Relaxed crystal structures

ZrVCo (Cmcm), relaxed in r2SCAN:
{"group": "Cmcm", "cell": {"a": 5.174, "b": 8.461, "c": 8.204}, "sites": [["Zr", "8f", 0, 0.3332, 0.0663], ["V", "4a", 0, 0, 0], ["V", "4c", 0, 0.8158, 0.25], ["Co", "8g", 0.2521, 0.0792, 0.25]]}

Y2Co3In (P63/mmc), relaxed in r2SCAN:
{"group": "P6_3/mmc", "cell": {"a": 5.283, "c": 8.95}, "sites": [["Y", "4f", "1/3", "2/3", 0.0738], ["In", "2a", 0, 0, 0], ["Co", "6h", 0.8204, 0.6408, 0.25]]}

Y2Co3Al (P63/mmc), relaxed in r2SCAN:
{"group": "P6_3/mmc", "cell": {"a": 5.183, "c": 8.643}, "sites": [["Y", "4f", "1/3", "2/3", 0.0694], ["Al", "2a", 0, 0, 0], ["Co", "6h", 0.8277, 0.6554, 0.25]]}

Th12Co6Zn (Im-3), relaxed in r2SCAN:
{"group": "Im-3", "cell": {"a": 9.885}, "sites": [["Th", "24g", 0, 0.18, 0.3146], ["Co", "12e", 0.1351, 0, 0.5], ["Zn", "2a", 0, 0, 0]]}

LiTh2Co3 (P63/mmc), relaxed in r2SCAN:
{"group": "P6_3/mmc", "cell": {"a": 5.092, "c": 9.144}, "sites": [["Th", "4f", "1/3", "2/3", 0.0753], ["Li", "2a", 0, 0, 0], ["Co", "6h", 0.8331, 0.6662, 0.25]]}

LiTh2Co3 (P63/mmc), no spin, relaxed in r2SCAN:
{"group": "P6_3/mmc", "cell": {"a": 5.366, "c": 7.744}, "sites": [["Th", "4f", "1/3", "2/3", 0.0508], ["Li", "2a", 0, 0, 0], ["Co", "6h", 0.8385, 0.677, 0.25]]}

Y2Co3In (P63/mmc), no spin, relaxed in r2SCAN:
{"group": "P6_3/mmc", "cell": {"a": 5.385, "c": 8.155}, "sites": [["Y", "4f", "1/3", "2/3", 0.068], ["In", "2a", 0, 0, 0], ["Co", "6h", 0.8119, 0.6238, 0.25]]}

La11Co5Zn3 (Cm), relaxed in r2SCAN:
{"group": "Im", "cell": {"a": 10.223, "b": 10.128, "c": 9.615, "beta": 90.51}, "sites": [["La", "4b", 0, 0.1904, 0.302], ["La", "4b", 0.023, 0.1763, 0.7074], ["La", "4b", 0.2128, 0.3162, 0.0054], ["La", "4b", 0.808, 0.3301, 0.0081], ["La", "2a", 0.311, 0, 0.1737], ["La", "2a", 0.6626, 0, 0.1897], ["La", "2a", 0.7533, 0, 0.8495], ["Zn", "2a", 0.2763, 0, 0.8522], ["Zn", "2a", 0.0306, 0, 0.008], ["Zn", "2a", 0.4865, 0, 0.7243], ["Co", "2a", 0.5221, 0, 0.4771], ["Co", "2a", 0.1328, 0, 0.4489], ["Co", "2a", 0.912, 0, 0.558], ["Co", "4b", 0.4962, 0.1133, 0.9712]]}

Y8Th3Co6Cd2 (Cm), relaxed in r2SCAN:
{"group": "Im", "cell": {"a": 9.718, "b": 9.545, "c": 9.866, "beta": 90.16}, "sites": [["Y", "4b", 0, 0.1971, 0.302], ["Y", "4b", 0.0135, 0.1826, 0.7088], ["Th", "4b", 0.1977, 0.3021, 0.0066], ["Y", "4b", 0.806, 0.3099, 0.0042], ["Y", "2a", 0.3116, 0, 0.1891], ["Th", "2a", 0.6938, 0, 0.1909], ["Y", "2a", 0.7076, 0, 0.8117], ["Cd", "2a", 0.3141, 0, 0.8198], ["Cd", "2a", 0.0038, 0, 1.0071], ["Co", "2a", 0.5062, 0, 0.6149], ["Co", "2a", 0.5123, 0, 0.3884], ["Co", "2a", 0.0944, 0, 0.4906], ["Co", "2a", 0.8661, 0, 0.5082], ["Co", "4b", 0.5292, 0.1193, 0.0081]]}

Y8Th3Co6Cd2 (Cm), relaxed in PBE:
{"group": "Im", "cell": {"a": 9.644, "b": 9.564, "c": 9.894, "beta": 89.64}, "sites": [["Y", "4b", 0, 0.1982, 0.302], ["Y", "4b", 0.007, 0.1843, 0.701], ["Th", "4b", 0.1898, 0.3076, 0.0013], ["Y", "4b", 0.8042, 0.3127, 0.0025], ["Y", "2a", 0.304, 0, 0.1866], ["Th", "2a", 0.6952, 0, 0.1839], ["Y", "2a", 0.7024, 0, 0.8084], ["Cd", "2a", 0.3144, 0, 0.8195], ["Cd", "2a", 0.0017, 0, 0.0017], ["Co", "2a", 0.5093, 0, 0.6117], ["Co", "2a", 0.5112, 0, 0.3702], ["Co", "2a", 0.1057, 0, 0.4734], ["Co", "2a", 0.8754, 0, 0.5081], ["Co", "4b", 0.5257, 0.1203, 0.007]]}

Sc2Co3In (P63/mmc), relaxed in r2SCAN:
{"group": "P6_3/mmc", "cell": {"a": 5.056, "c": 8.636}, "sites": [["Sc", "4f", "1/3", "2/3", 0.0758], ["In", "2a", 0, 0, 0], ["Co", "6h", 0.8226, 0.6452, 0.25]]}

Ta2VCo (Amm2), relaxed in r2SCAN:
{"group": "Amm2", "cell": {"a": 8.218, "b": 5.041, "c": 8.657}, "sites": [["Ta", "4c", 0.1851, 0, 0.333], ["Ta", "4c", 0.3159, 0, 0.6616], ["Ta", "4c", 0.2398, 0, -0.0014], ["V", "2a", 0, 0, 0.7925], ["Co", "4d", 0, 0.2601, 0.0683], ["Co", "2b", 0.5, 0, 0.1597], ["V", "4e", 0.5, 0.2607, 0.8995]]}

Nb2VCo (P-6m2), relaxed in r2SCAN:
{"group": "P-6m2", "cell": {"a": 5.078, "c": 8.142}, "sites": [["Nb", "2h", "1/3", "2/3", 0.1828], ["Nb", "2i", "2/3", "1/3", 0.3114], ["Nb", "2g", 0, 0, 0.2302], ["Co", "3j", 0.8202, 0.1798, 0], ["V", "3k", 0.169, 0.831, 0.5]]}

YCo (P63/mmc), relaxed in r2SCAN:
{"group": "P6_3/mmc", "cell": {"a": 5.87, "c": 8.191}, "sites": [["Y", "4f", "1/3", "2/3", 0.0639], ["Y", "2a", 0, 0, 0], ["Co", "6h", 0.7972, 0.5944, 0.25]]}
